Relaxed structures: Ga on InGaP2(110)

The contact is strained to fit the semiconductor's face, in one or more orientations, and the learned potential PET-MAD chose the terminations. DFT then relaxed each cell, with the semiconductor's middle held.

A periodic cell with two interfaces (Ga133In35P76), relaxed in r2SCAN:
244
Lattice="-8.0041 5.7136 0 -4.002 -11.4271 0 2.392 -3.8172 45.9384" pbc="T T T"
In -6.003 -8.57 0
P -8.004 -7.021 0
P -4.002 -7.021 0
In -10.005 -2.857 0
In -6.003 -2.857 0
In -2.001 -2.857 0
P -8.004 -1.308 0
P -4.002 -1.308 0
In -6.003 2.857 0
P -8.004 4.406 0
Ga -4.002 -11.427 2.001
Ga -8.004 -5.714 2.001
Ga -4.002 -5.714 2.001
P -10.005 -4.406 2.001
P -6.003 -4.406 2.001
P -2.001 -4.406 2.001
Ga -8.004 0 2.001
Ga -4.002 0 2.001
P -6.003 1.308 2.001
P -2.001 1.308 2.001
In -6.003 -8.57 4.002
P -8.004 -7.021 4.002
P -4.002 -7.021 4.002
In -10.005 -2.857 4.002
In -6.003 -2.857 4.002
In -2.001 -2.857 4.002
P -8.004 -1.308 4.002
P -4.002 -1.308 4.002
In -6.003 2.857 4.002
P -8.004 4.406 4.002
Ga -4.002 -11.427 6.003
P -6.003 -10.119 6.003
Ga -8.004 -5.714 6.003
Ga -4.002 -5.714 6.003
P -10.005 -4.406 6.003
P -6.003 -4.406 6.003
P -2.001 -4.406 6.003
Ga -8.004 0 6.003
Ga -4.002 0 6.003
P -6.003 1.308 6.003
In -6.01 -8.579 8.014
P -8.009 -7.028 8.003
P -4.001 -7.036 7.984
In -10.003 -2.867 8.011
In -6.006 -2.865 8.011
In -2.01 -2.866 8.017
P -8.004 -1.31 7.988
P -4.009 -1.31 8.002
P -0.006 -1.323 7.988
In -6.004 2.843 8.025
Ga -4.015 -11.451 9.976
P -6.011 -10.133 10.02
Ga -8.021 -5.736 10.007
Ga -3.994 -5.727 9.965
P -10.019 -4.433 10.006
P -6.002 -4.441 10.003
P -2.005 -4.401 10.04
Ga -8.002 0.01 9.963
Ga -4.01 -0.005 9.997
P -6.005 1.319 10.062
P -4.005 -7.069 11.93
P -7.984 -1.387 11.879
In -6.04 -8.568 12.014
P -8.033 -7.03 12.02
In -10.004 -2.894 12.009
In -5.961 -2.891 11.995
P -4.004 -1.293 12.01
P -0.024 -1.287 11.995
In -2.003 -2.871 12.087
In -6.043 2.853 12.109
Ga -4.009 -5.818 13.919
Ga -7.968 -0.156 13.86
Ga -4.008 -11.382 13.967
P -1.971 -4.577 14.02
P -5.959 -4.457 14.006
P -9.968 -4.414 14.032
Ga -4.057 -0.029 14.034
P -6.065 -10.081 14.058
Ga -7.995 -5.797 14.053
P -6.091 1.288 14.151
P -7.854 -1.675 15.757
Ga -3.907 -7.293 15.937
Ga -5.891 -3.055 15.881
Ga -5.979 -8.759 16.008
Ga -1.792 -8.77 15.951
Ga -1.744 -3.362 15.993
Ga -3.535 -1.53 15.959
Ga -0.308 -1.288 15.97
Ga -7.031 2.179 16.169
Ga -7.741 -6.71 16.375
Ga -2.199 0.316 17.405
Ga -9.853 -7.462 17.742
Ga -6.088 -5.308 17.692
Ga -9.472 -4.843 17.745
Ga -4.071 -3.416 17.741
Ga -7.877 -0.319 17.686
Ga -3.87 -9.085 17.78
Ga -7.608 -8.869 17.974
Ga -3.63 -6.132 18.1
Ga -3.858 -11.659 18.235
Ga -5.848 1.219 18.173
Ga -1.695 -4.475 18.262
Ga -4.38 -0.804 18.34
Ga -7.523 -3.264 18.491
Ga -5.423 -5.294 20.241
Ga -4.942 -2.669 20.22
Ga -7.354 -1.326 20.201
Ga -3.429 -8.955 20.312
Ga -6.927 -8.437 20.348
Ga -9.412 -7.29 20.295
Ga -9.091 -4.637 20.337
Ga -3.216 0.375 20.336
Ga -1.266 -3.302 20.371
Ga -0.834 -0.774 20.445
Ga -6.852 1.255 20.434
Ga -2.991 -6.426 20.495
Ga -1.316 -8.096 21.8
Ga -7.388 -6.225 21.83
Ga -3.36 -4.265 21.848
Ga -7.015 -3.612 21.751
Ga -5.281 -0.515 21.821
Ga -5.026 -7.439 21.922
Ga -0.896 -5.488 21.879
Ga -2.929 -1.752 21.922
Ga -2.881 -11.227 21.992
Ga -5.296 -10.047 21.955
Ga 0.698 -2.389 22.004
Ga -4.835 2.072 22.005
Ga -1.885 -8.375 24.221
Ga -4.069 -4.697 24.176
Ga -6.416 -3.474 24.194
Ga -5.959 -0.834 24.187
Ga -4.371 -7.238 24.337
Ga -7.921 -6.473 24.281
Ga -0.307 -5.37 24.285
Ga -2.383 -1.463 24.331
Ga -2.314 -10.944 24.425
Ga -6.015 -10.291 24.357
Ga 0.036 -2.697 24.356
Ga -8.414 -9.099 24.454
Ga -2.077 -3.74 25.579
Ga -3.975 -9.377 25.809
Ga -2.252 -6.324 25.785
Ga -8.282 -4.236 25.823
Ga -4.499 -2.54 25.8
Ga -4.422 -11.964 25.915
Ga -6.367 -8.066 25.884
Ga -9.985 -7.413 25.91
Ga -4.103 0.065 25.899
Ga -6.484 1.391 25.908
Ga -5.889 -5.5 26.136
Ga -7.682 -1.667 26.103
Ga -4.63 -4.01 28.021
Ga -1.963 -3.714 28.055
Ga -5.83 -1.578 28.088
Ga -3.48 -9.187 28.219
Ga -6.246 -9.112 28.157
Ga -0.869 -8.854 28.184
Ga 0.734 -3.696 28.234
Ga -1.349 -1.165 28.157
Ga -2.336 -6.594 28.273
Ga -7.632 -5.333 28.322
Ga -9.396 -7.308 28.356
Ga -3.803 0.285 28.401
Ga -3.508 -2.061 29.462
Ga -1.993 -10.75 29.75
Ga -7.149 -7.47 29.773
Ga -4.252 -7.277 29.828
Ga -5.982 0.532 29.848
Ga -3.457 -12.901 29.872
Ga -4.984 -10.697 29.895
Ga -0.984 -5.114 29.919
Ga -7.692 -1.544 29.85
Ga -5.683 -5.255 29.957
P -3.572 -2.574 31.776
Ga -1.644 -9.604 31.939
P -7.587 -8.327 31.904
P -3.622 -8.192 31.926
P -7.627 -2.585 31.931
P 0.44 -2.525 31.948
Ga -5.615 -3.898 31.978
Ga -1.554 -3.882 31.972
Ga -5.607 1.766 31.978
Ga -5.549 -9.604 32.07
In -3.596 -0.996 33.815
In -3.571 -12.385 33.941
In -7.603 -6.685 33.871
In 0.389 -6.687 33.895
In -3.606 -6.637 33.922
P -5.599 -10.892 34.02
P -1.594 -10.838 33.965
P -5.614 -5.124 33.997
P -1.588 -5.122 33.982
P -5.595 0.546 33.991
P -7.607 -8.224 35.906
P -3.605 -8.229 35.909
P -7.609 -2.508 35.923
P -3.605 -2.515 35.875
P 0.413 -2.53 35.93
Ga -5.61 -9.533 35.971
Ga -1.599 -9.53 35.954
Ga -5.611 -3.816 35.971
Ga -1.601 -3.816 35.961
Ga -5.591 1.876 35.967
In -3.602 -12.392 37.926
P -1.605 -10.839 37.944
In -7.611 -6.68 37.921
In -3.607 -6.684 37.921
In 0.391 -6.674 37.927
P -1.611 -5.125 37.948
In -3.606 -0.977 37.905
P -5.611 -10.847 37.952
P -5.607 -5.131 37.953
P -5.604 0.577 37.955
Ga -5.612 -9.531 39.935
Ga -1.61 -9.531 39.935
P -7.613 -8.223 39.935
P -3.611 -8.223 39.935
Ga -5.612 -3.817 39.935
Ga -1.61 -3.817 39.935
P -7.613 -2.509 39.935
P -3.611 -2.509 39.935
P 0.391 -2.509 39.935
Ga -5.612 1.896 39.935
In -3.611 -12.387 41.936
P -5.612 -10.838 41.936
P -1.61 -10.838 41.936
In -7.613 -6.674 41.936
In -3.611 -6.674 41.936
In 0.391 -6.674 41.936
P -5.612 -5.125 41.936
P -1.61 -5.125 41.936
In -3.611 -0.96 41.936
P -5.612 0.589 41.936
Ga -5.612 -9.531 43.937
Ga -1.61 -9.531 43.937
P -7.613 -8.223 43.937
P -3.611 -8.223 43.937
P 0.391 -8.223 43.937
Ga -5.612 -3.817 43.937
Ga -1.61 -3.817 43.937
P -3.611 -2.509 43.937
P 0.391 -2.509 43.937
Ga -5.612 1.896 43.937

A periodic cell with two interfaces (Ga132In35P76), relaxed in r2SCAN:
243
Lattice="-8.0041 5.7136 0 -4.002 -11.4271 0 2.3726 3.2728 45.7028" pbc="T T T"
In -6.003 -8.57 0
P -8.004 -7.021 0
P -4.002 -7.021 0
In -10.005 -2.857 0
In -6.003 -2.857 0
In -2.001 -2.857 0
P -8.004 -1.308 0
P -4.002 -1.308 0
In -6.003 2.857 0
P -8.004 4.406 0
Ga -8.004 -5.714 2.001
Ga -4.002 -5.714 2.001
P -10.005 -4.406 2.001
P -6.003 -4.406 2.001
P -2.001 -4.406 2.001
Ga -8.004 0 2.001
Ga -4.002 0 2.001
Ga 0 0 2.001
P -6.003 1.308 2.001
P -2.001 1.308 2.001
In -6.003 -8.57 4.002
P -8.004 -7.021 4.002
P -4.002 -7.021 4.002
In -10.005 -2.857 4.002
In -6.003 -2.857 4.002
In -2.001 -2.857 4.002
P -8.004 -1.308 4.002
P -4.002 -1.308 4.002
In -6.003 2.857 4.002
P -8.004 4.406 4.002
Ga -8.004 -5.714 6.003
Ga -4.002 -5.714 6.003
P -10.005 -4.406 6.003
P -6.003 -4.406 6.003
P -2.001 -4.406 6.003
Ga -8.004 0 6.003
Ga -4.002 0 6.003
Ga 0 0 6.003
P -6.003 1.308 6.003
P -2.001 1.308 6.003
In -6.002 -8.579 8.009
P -8.007 -7.035 7.986
P -4.005 -7.025 7.989
In -10.009 -2.86 8.005
In -6.009 -2.863 8.011
In -2.005 -2.864 8.017
P -8.006 -1.31 7.988
P -4.008 -1.314 7.984
In -6.005 2.842 8.027
P -8.005 4.394 7.995
Ga -8.018 -5.724 9.968
Ga -4.009 -5.714 9.972
P -10.016 -4.417 10.003
P -6.017 -4.418 10.013
P -2.002 -4.413 10.028
Ga -7.998 0.003 9.971
Ga -4.008 -0.003 9.966
Ga -0.003 -0.022 9.991
P -2 1.293 10.01
P -6.002 1.313 10.06
P -4.011 -7.027 11.948
P -8.002 -1.309 11.941
P -4.017 -1.347 11.922
In -6.019 -8.582 12.016
P -8.013 -7.035 11.952
In -6.02 -2.885 12.034
In -2.011 -2.869 12.047
In -10.001 -2.848 11.993
P -8.007 4.38 11.994
In -5.999 2.848 12.106
Ga -4.023 -0.128 13.93
Ga -8.036 -5.785 13.952
Ga -4.008 -5.755 13.952
P -6.025 -4.456 14.047
P -9.996 -4.412 13.982
Ga -8.002 -0.072 13.952
Ga -0.009 -0.013 13.956
P -2.054 1.244 13.981
P -1.992 -4.419 14.08
P -5.988 1.241 14.117
P -4.042 -7.383 15.705
Ga -10.066 -2.971 15.828
Ga -1.88 2.577 15.883
Ga -6.197 -3.118 15.977
Ga -4.113 -1.571 15.982
Ga -8.088 -1.422 15.985
Ga -7.656 -6.91 16.126
Ga -2.2 -3.23 16.1
Ga 0.07 -0.864 16.257
Ga -5.928 1.733 16.421
Ga -5.783 4.142 17.615
Ga -10.346 -4.81 17.703
Ga -4.383 -3.732 17.721
Ga -0.88 1.212 17.702
Ga -3.698 2.415 17.681
Ga -8.036 2.681 17.708
Ga -4.091 -6.371 17.801
Ga -6.563 -5.333 17.754
Ga -8.223 -3.269 17.809
Ga -2.137 -1.02 17.751
Ga -7.42 0.079 17.824
Ga -4.675 -0.062 17.869
Ga -1.931 -4.98 18.009
Ga -3.475 -7.428 20.02
Ga -6.867 3.519 19.995
Ga -5.548 5.843 20.03
Ga -5.406 -3.511 20.069
Ga -8.668 -2.219 20.059
Ga -1.518 -1.791 20.074
Ga -0.771 1.711 20.136
Ga -3.441 2.252 20.14
Ga -6.78 -5.778 20.21
Ga -2.766 -4.014 20.218
Ga -4.76 -0.123 20.31
Ga -7.457 0.147 20.295
Ga -1.78 -6.044 21.624
Ga -10.449 -3.641 21.571
Ga 0.195 -0.3 21.594
Ga -5.778 1.859 21.645
Ga -5.703 -7.73 21.673
Ga -4.417 -5.454 21.665
Ga -3.74 -2.05 21.735
Ga -6.42 -1.77 21.68
Ga -2.444 0.274 21.676
Ga -8.488 2.07 21.746
Ga -4.375 4.144 21.703
Ga -7.799 -4 21.851
Ga -2.73 -8.836 23.983
Ga -6.762 -1.045 24.042
Ga -9.481 -0.711 24.03
Ga -5.439 1.231 24.045
Ga -7.523 4.927 24.03
Ga -4.697 -4.912 24.083
Ga -0.922 -3.137 24.138
Ga -2.779 0.808 24.078
Ga -1.417 3.127 24.098
Ga -4.867 4.54 24.1
Ga -7.385 -4.668 24.221
Ga -3.539 -2.422 24.163
Ga -8.422 -2.628 25.51
Ga -3.636 -6.965 25.598
Ga -5.73 -2.901 25.575
Ga -1.805 -1.087 25.631
Ga -0.405 1.15 25.553
Ga -3.771 2.707 25.635
Ga -6.641 3.001 25.565
Ga -5.696 6.458 25.636
Ga -2.606 -4.543 25.699
Ga -7.866 0.691 25.706
Ga -6.292 -6.421 25.751
Ga -4.585 -0.462 26
Ga -3.24 1.153 27.833
Ga -2.935 -7.564 27.951
Ga -3.288 -3.701 28.045
Ga -8.177 -2.217 27.973
Ga -5.543 -2.21 28.001
Ga -9.017 0.278 27.953
Ga -0.143 1.472 28.013
Ga -6.832 3.04 28.033
Ga -5.806 5.608 27.976
Ga -2.081 -1.367 28.107
Ga -5.802 -6.37 28.22
Ga -4.113 3.612 28.152
Ga 0.054 -0.699 29.351
Ga -1.825 2.69 29.379
Ga -9.664 -3.648 29.5
Ga -1.047 -3.479 29.515
Ga -4.219 -0.54 29.491
Ga -7.026 -0.326 29.523
Ga -3.611 -5.796 29.594
Ga -7.8 -5.462 29.703
Ga -5.576 -4.088 29.704
Ga -5.426 1.755 29.701
P -7.547 -1.281 31.633
P -3.624 -1.302 31.643
P 0.411 -1.129 31.639
P -3.568 -6.807 31.701
Ga -9.636 -2.524 31.712
Ga -1.534 -2.542 31.748
Ga -5.606 3.2 31.733
Ga -1.655 3.388 31.725
P -3.699 4.677 31.691
Ga -5.597 -2.678 31.824
In -7.581 0.356 33.611
In -3.631 0.387 33.581
In 0.377 0.477 33.61
In -3.585 -5.294 33.722
P -1.571 -3.789 33.747
P -5.617 1.946 33.741
P -1.653 1.993 33.656
In -3.671 6.145 33.742
P -9.632 -3.709 33.757
P -5.621 -3.827 33.855
P -3.606 -1.128 35.645
P 0.381 -1.11 35.63
P -3.627 -6.866 35.704
Ga -9.622 -2.429 35.746
Ga -1.601 -2.438 35.706
P -7.615 -1.133 35.679
Ga -5.641 3.257 35.723
Ga -1.633 3.255 35.696
P -3.639 4.554 35.704
Ga -5.611 -2.428 35.756
In -3.625 -5.298 37.694
P -5.624 -3.751 37.728
P -1.624 -3.743 37.705
In -7.631 0.414 37.688
In -3.623 0.405 37.673
In 0.376 0.402 37.673
P -5.631 1.957 37.717
P -1.624 1.957 37.701
In -3.623 6.123 37.694
P -5.626 7.669 37.718
P -3.63 -6.847 39.7
Ga -9.633 -2.441 39.7
Ga -5.631 -2.441 39.7
Ga -1.629 -2.441 39.7
P -7.632 -1.133 39.7
P -3.63 -1.133 39.7
P 0.372 -1.133 39.7
Ga -5.631 3.273 39.7
Ga -1.629 3.273 39.7
P -3.63 4.581 39.7
In -3.63 -5.297 41.701
P -5.631 -3.748 41.701
P -1.629 -3.748 41.701
In -7.632 0.416 41.701
In -3.63 0.416 41.701
In 0.372 0.416 41.701
P -5.631 1.965 41.701
P -1.629 1.965 41.701
In -3.63 6.13 41.701
P -5.631 7.679 41.701
P -3.63 -6.847 43.702
Ga -9.633 -2.441 43.702
Ga -5.631 -2.441 43.702
Ga -1.629 -2.441 43.702
P -7.632 -1.133 43.702
P -3.63 -1.133 43.702
P 0.372 -1.133 43.702
Ga -5.631 3.273 43.702
Ga -1.629 3.273 43.702
P -3.63 4.581 43.702

A periodic cell with two interfaces (Ga91In28P52), relaxed in r2SCAN:
171
Lattice="-8.0041 0 0 -4.002 -11.4271 0 -3.5552 0.1704 41.0018" pbc="T T T"
In -10.005 -8.57 0
In -6.003 -8.57 0
P -8.004 -7.021 0
P -4.002 -7.021 0
In -6.003 -2.857 0
In -2.001 -2.857 0
P -8.004 -1.308 0
P -4.002 -1.308 0
P -10.005 -10.119 2.001
P -6.003 -10.119 2.001
Ga -8.004 -5.714 2.001
Ga -4.002 -5.714 2.001
P -6.003 -4.406 2.001
P -2.001 -4.406 2.001
Ga -8.004 0 2.001
Ga -4.002 0 2.001
In -10.005 -8.57 4.002
In -6.003 -8.57 4.002
P -8.004 -7.021 4.002
P -4.002 -7.021 4.002
In -6.003 -2.857 4.002
In -2.001 -2.857 4.002
P -8.004 -1.308 4.002
P -4.002 -1.308 4.002
P -10.005 -10.119 6.003
P -6.003 -10.119 6.003
Ga -8.004 -5.714 6.003
Ga -4.002 -5.714 6.003
P -10.005 -4.406 6.003
P -6.003 -4.406 6.003
Ga -8.004 0 6.003
Ga -4.002 0 6.003
P -4.007 -1.323 7.948
In -9.999 -8.593 8.019
In -5.994 -8.599 8.048
P -8.005 -7.052 7.965
P -3.991 -7.044 7.989
In -6.018 -2.851 8.02
In -2.012 -2.864 8.029
P -8.02 -1.298 8.009
Ga -8.067 -5.706 9.903
Ga -3.966 -0.061 9.936
P -9.958 -10.154 10.028
Ga -4.021 -5.741 9.976
P -6.031 -4.472 9.964
Ga -7.976 0.011 10.008
P -6.015 -10.12 10.097
P -10.033 -4.379 10.066
P -3.979 -1.529 11.796
P -4.113 -7.13 11.926
P -8.125 -6.866 11.94
P -7.846 -1.373 11.943
In -10.019 -8.578 12.008
In -5.964 -3.138 12.104
In -6.186 -8.576 12.17
In -9.868 -2.911 12.223
Ga -9.271 -5.545 13.571
Ga -4.352 -0.324 13.74
Ga -3.799 -6.012 14.002
Ga -7.067 -0.482 13.963
Ga -6.7 -9.837 14.419
Ga -9.882 -9.674 14.444
Ga -5.87 -4.495 14.458
Ga -9.701 -3.427 15.041
Ga -12.35 -10.18 15.449
Ga -9.746 -7.309 15.51
Ga -5.443 -2.029 15.506
Ga -2.665 -0.789 15.671
Ga -6.765 -7.67 15.906
Ga -7.857 -5.216 15.871
Ga -8.167 -1.48 16.026
Ga -3.884 -4.07 16.104
Ga -4.252 -7.558 16.191
Ga -8.38 -9.8 16.494
Ga -4.313 -0.847 17.683
Ga -8.446 -3.359 17.812
Ga -12.298 -10.131 18.04
Ga -8.43 -7.641 18.05
Ga -4.488 -5.575 18.106
Ga -6.816 -1.013 18.197
Ga -10.911 -7.75 18.429
Ga -2.888 -3.226 18.44
Ga -6.952 -5.44 18.5
Ga -6.795 -9.958 18.655
Ga -2.922 -0.867 19.911
Ga -7.014 -3.005 20.068
Ga -10.956 -9.694 20.348
Ga -6.973 -7.646 20.287
Ga -10.95 -5.212 20.326
Ga -8.396 -0.699 20.42
Ga -4.511 -3.013 20.514
Ga -4.478 -7.374 20.598
Ga -8.456 -5.382 20.743
Ga -8.433 -9.957 20.751
Ga -4.474 -0.913 22.08
Ga -8.354 -3.32 22.398
Ga -12.395 -10.539 22.561
Ga -10.919 -7.982 22.632
Ga -8.373 -7.878 22.629
Ga -10.954 -3.286 22.592
Ga -4.407 -5.659 22.716
Ga -6.896 -10.255 22.911
Ga -6.912 -5.631 22.872
Ga -6.834 -1.333 22.934
Ga -3.555 -1.058 24.489
Ga -11.112 -9.546 24.617
Ga -6.919 -7.41 24.898
Ga -7.432 -4.119 24.907
Ga -12.317 -7.28 24.964
Ga -3.764 -4.297 24.955
Ga -9.646 -2.744 24.97
Ga -8.476 -0.474 25.039
Ga -7.319 -9.945 25.39
Ga -5.968 -1.886 25.382
Ga -9.57 -7.078 25.499
Ga -9.597 -9.522 26.575
Ga -5.586 -4.127 26.712
In -13.036 -9.579 26.751
Ga -9.595 -4.544 26.777
Ga -4.326 -0.325 26.923
Ga -7.414 -5.922 26.994
Ga -11.734 -5.963 27.076
Ga -7.028 -0.223 27.154
In -9.563 -2.797 28.767
In -9.545 -8.38 28.949
In -5.532 -2.822 29.017
P -3.556 -1.195 28.979
Ga -13.487 -8.417 29.115
P -7.402 -7 29.118
P -11.641 -6.951 29.221
P -7.551 -1.271 29.167
P -9.564 -9.963 30.943
P -13.561 -9.926 30.924
P -9.536 -4.241 30.926
Ga -11.567 -11.257 31.036
Ga -7.561 -11.25 30.956
Ga -7.537 -5.567 31.034
Ga -11.528 -5.539 31.105
P -5.534 -4.278 31.063
In -13.564 -8.414 32.977
In -9.547 -8.428 32.975
P -11.547 -6.883 33.047
P -7.56 -6.868 33.02
In -9.55 -2.709 32.959
In -5.549 -2.656 33.005
P -7.567 -1.133 33.021
P -3.533 -1.125 32.972
Ga -11.559 -11.257 34.999
Ga -7.557 -11.257 34.999
P -13.56 -9.949 34.999
P -9.558 -9.949 34.999
Ga -11.559 -5.543 34.999
Ga -7.557 -5.543 34.999
P -9.558 -4.235 34.999
P -5.556 -4.235 34.999
In -13.56 -8.4 37
In -9.558 -8.4 37
P -11.559 -6.851 37
P -7.557 -6.851 37
In -9.558 -2.686 37
In -5.556 -2.686 37
P -11.559 -1.137 37
P -7.557 -1.137 37
Ga -11.559 -11.257 39.001
Ga -7.557 -11.257 39.001
P -13.56 -9.949 39.001
P -9.558 -9.949 39.001
Ga -11.559 -5.543 39.001
Ga -7.557 -5.543 39.001
P -9.558 -4.235 39.001
P -5.556 -4.235 39.001

A periodic cell with two interfaces (Ga121In34P64), relaxed in r2SCAN:
219
Lattice="-8.0041 5.7136 0 -4.002 -11.4271 0 4.4199 1.5221 41.6114" pbc="T T T"
In -6.003 -8.57 0
P -8.004 -7.021 0
P -4.002 -7.021 0
In -10.005 -2.857 0
In -6.003 -2.857 0
In -2.001 -2.857 0
P -8.004 -1.308 0
P -4.002 -1.308 0
In -6.003 2.857 0
P -8.004 4.406 0
Ga -8.004 -5.714 2.001
Ga -4.002 -5.714 2.001
P -10.005 -4.406 2.001
P -6.003 -4.406 2.001
P -2.001 -4.406 2.001
Ga -8.004 0 2.001
Ga -4.002 0 2.001
Ga 0 0 2.001
P -6.003 1.308 2.001
P -2.001 1.308 2.001
In -6.003 -8.57 4.002
P -8.004 -7.021 4.002
P -4.002 -7.021 4.002
In -10.005 -2.857 4.002
In -6.003 -2.857 4.002
In -2.001 -2.857 4.002
P -8.004 -1.308 4.002
P -4.002 -1.308 4.002
In -6.003 2.857 4.002
P -8.004 4.406 4.002
Ga -8.004 -5.714 6.003
Ga -4.002 -5.714 6.003
P -10.005 -4.406 6.003
P -6.003 -4.406 6.003
P -2.001 -4.406 6.003
Ga -8.004 0 6.003
Ga -4.002 0 6.003
Ga 0 0 6.003
P -6.003 1.308 6.003
P -2.001 1.308 6.003
P -8.011 -1.344 7.943
In -6.012 -8.595 8.029
P -7.989 -7.016 7.996
P -4.027 -7.014 8.011
In -10.03 -2.861 8.023
In -6.007 -2.892 8.042
In -2.001 -2.866 8.021
P -4.009 -1.336 7.979
P 0.005 -1.325 7.984
In -5.985 2.859 8.009
Ga -8.006 -0.017 9.886
Ga -8.006 -5.719 9.993
Ga -4.006 -5.703 10.005
P -10.01 -4.439 10.013
P -1.998 -4.426 10.026
Ga -4.02 -0.059 9.978
Ga 0 -0.021 9.969
P -6.002 1.265 9.979
P -2.012 1.257 10.023
P -6.025 -4.367 10.131
P -7.978 -1.363 11.809
P -8.012 -7.139 11.9
P -3.973 -7.09 11.939
P -4.135 -1.503 11.915
P 0.017 -1.341 11.928
Ga -6.1 -2.831 11.958
In -1.975 -8.668 12.064
In -1.981 -2.958 12.108
In -6.031 2.72 12.05
In -1.98 2.744 12.096
Ga -8.489 0.094 13.625
Ga -3.305 -5.989 13.915
Ga -4.202 -0.237 13.918
Ga -7.863 -6.233 14.082
Ga -2.146 1.056 14.141
Ga -6.642 -3.822 14.236
Ga -0.303 -0.769 14.241
Ga -6.251 1.361 14.343
Ga -9.304 -4.007 14.399
Ga -0.903 -3.219 14.732
In -3.903 -3.47 14.796
Ga -6.486 -1.107 15.154
Ga -2.417 3.314 15.264
Ga -1.492 -6.692 15.746
Ga -6.162 5.335 15.693
Ga -4.067 -7.385 16.067
Ga -0.529 1.305 16.119
Ga -6.223 -5.45 16.293
Ga -3.842 -1.142 16.436
Ga -6.125 2.729 16.383
Ga -7.734 -2.991 16.506
Ga -1.913 -4.193 16.822
Ga -2.218 -9.276 16.991
Ga -4.112 4.419 17.141
Ga -4.059 -5.14 17.653
Ga -6.018 -1.299 17.785
Ga -2.079 0.457 17.846
Ga 0.107 -3.201 18.124
Ga -8.363 -0.186 18.116
Ga -4.078 2.016 18.155
Ga -2.304 -2.1 18.393
Ga -6.066 -3.751 18.616
Ga -5.919 5.71 18.566
Ga -3.889 -7.591 18.692
Ga -6.056 0.935 19.279
Ga -0.068 -0.937 19.399
Ga -1.938 2.799 19.659
Ga -2.24 -9.239 20.001
Ga -1.744 -6.651 20.036
Ga -7.81 -4.768 20.026
Ga -4.313 4.029 20.003
Ga -3.805 -2.792 20.22
Ga -4.189 -5.383 20.258
Ga -5.98 -1.475 20.498
Ga -1.944 0.393 20.638
Ga 0.073 -3.369 20.826
Ga -6.131 -6.399 21.368
Ga -8.057 -2.503 21.381
Ga -2.037 -4.493 21.55
Ga 0.321 1.489 21.916
Ga -3.796 -0.545 21.958
Ga -6.117 0.713 22.049
Ga -5.713 3.396 21.996
Ga -0.225 -1.06 22.128
Ga -2.014 2.641 22.41
Ga -7.841 -4.906 22.721
Ga -1.883 -6.891 22.852
Ga -3.807 -2.933 22.907
Ga 1.89 -0.007 23.474
Ga -4.001 1.645 23.567
Ga -3.833 -8.157 23.896
Ga -7.874 -2.593 24.03
Ga -1.764 -1.742 23.98
Ga -5.939 -6.443 24.066
Ga -7.465 0.221 24.102
Ga -2.022 -4.512 24.216
Ga -5.602 -3.805 24.353
Ga -5.667 3.324 24.686
Ga 0.025 -3.181 25.34
Ga -3.523 -0.296 25.362
Ga -1.976 1.96 25.419
Ga -5.845 -1.291 25.484
Ga -3.877 -5.516 25.643
Ga -8.998 -4.398 25.625
Ga 0.463 0.941 25.561
Ga -1.46 -7.115 25.767
Ga -3.7 4.813 25.824
Ga -1.139 -0.956 26.431
Ga -3.94 -7.934 26.703
Ga -6.566 1.027 27.013
Ga -5.641 -3.33 27.092
Ga -5.13 3.222 27.281
Ga -2.414 3.419 27.536
Ga -7.588 -1.516 27.599
Ga -3.634 1.089 27.58
Ga -1.049 -3.613 27.677
Ga -7.788 -4.412 27.893
Ga -3.466 -4.29 27.9
Ga 1.518 1.794 27.955
Ga 0.259 -5.308 29.336
In -1.769 -7.318 29.428
In -1.435 -1.347 29.353
In -5.508 -1.574 29.475
P 0.514 0.345 29.602
In -5.63 4.335 29.61
P -3.564 0.057 29.674
Ga -1.69 4.39 29.699
P -3.736 -5.693 29.762
P -3.564 5.812 29.887
P -1.56 -2.88 31.491
P -1.587 2.858 31.515
P -1.562 -8.583 31.638
Ga 0.408 -4.256 31.61
Ga -3.561 -4.232 31.643
P -5.573 -2.927 31.614
Ga -3.571 1.506 31.605
Ga 0.444 1.544 31.639
P -5.601 2.766 31.59
Ga -7.594 -4.186 31.737
In -1.579 -7.031 33.62
P -3.585 -5.506 33.642
P 0.424 -5.506 33.625
In -1.583 -1.371 33.554
In 2.404 -1.356 33.581
In -5.566 -1.328 33.591
P -3.562 0.215 33.609
P 0.405 0.207 33.609
In -1.583 4.354 33.575
P -3.588 5.895 33.67
P -1.583 -8.597 35.608
Ga -7.586 -4.191 35.608
Ga -3.584 -4.191 35.608
Ga 0.418 -4.191 35.608
P -5.585 -2.884 35.608
P -1.583 -2.884 35.608
Ga -3.584 1.522 35.608
Ga 0.418 1.522 35.608
P -5.585 2.83 35.608
P -1.583 2.83 35.608
In -1.583 -7.048 37.609
P -3.584 -5.499 37.609
P 0.418 -5.499 37.609
In -5.585 -1.335 37.609
In -1.583 -1.335 37.609
In 2.419 -1.335 37.609
P -3.584 0.214 37.609
P 0.418 0.214 37.609
In -1.583 4.379 37.609
P -3.584 5.928 37.609
P -1.583 -8.597 39.61
Ga -7.586 -4.191 39.61
Ga -3.584 -4.191 39.61
Ga 0.418 -4.191 39.61
P -5.585 -2.884 39.61
P -1.583 -2.884 39.61
P 2.419 -2.884 39.61
Ga -3.584 1.522 39.61
Ga 0.418 1.522 39.61
P -1.583 2.83 39.61
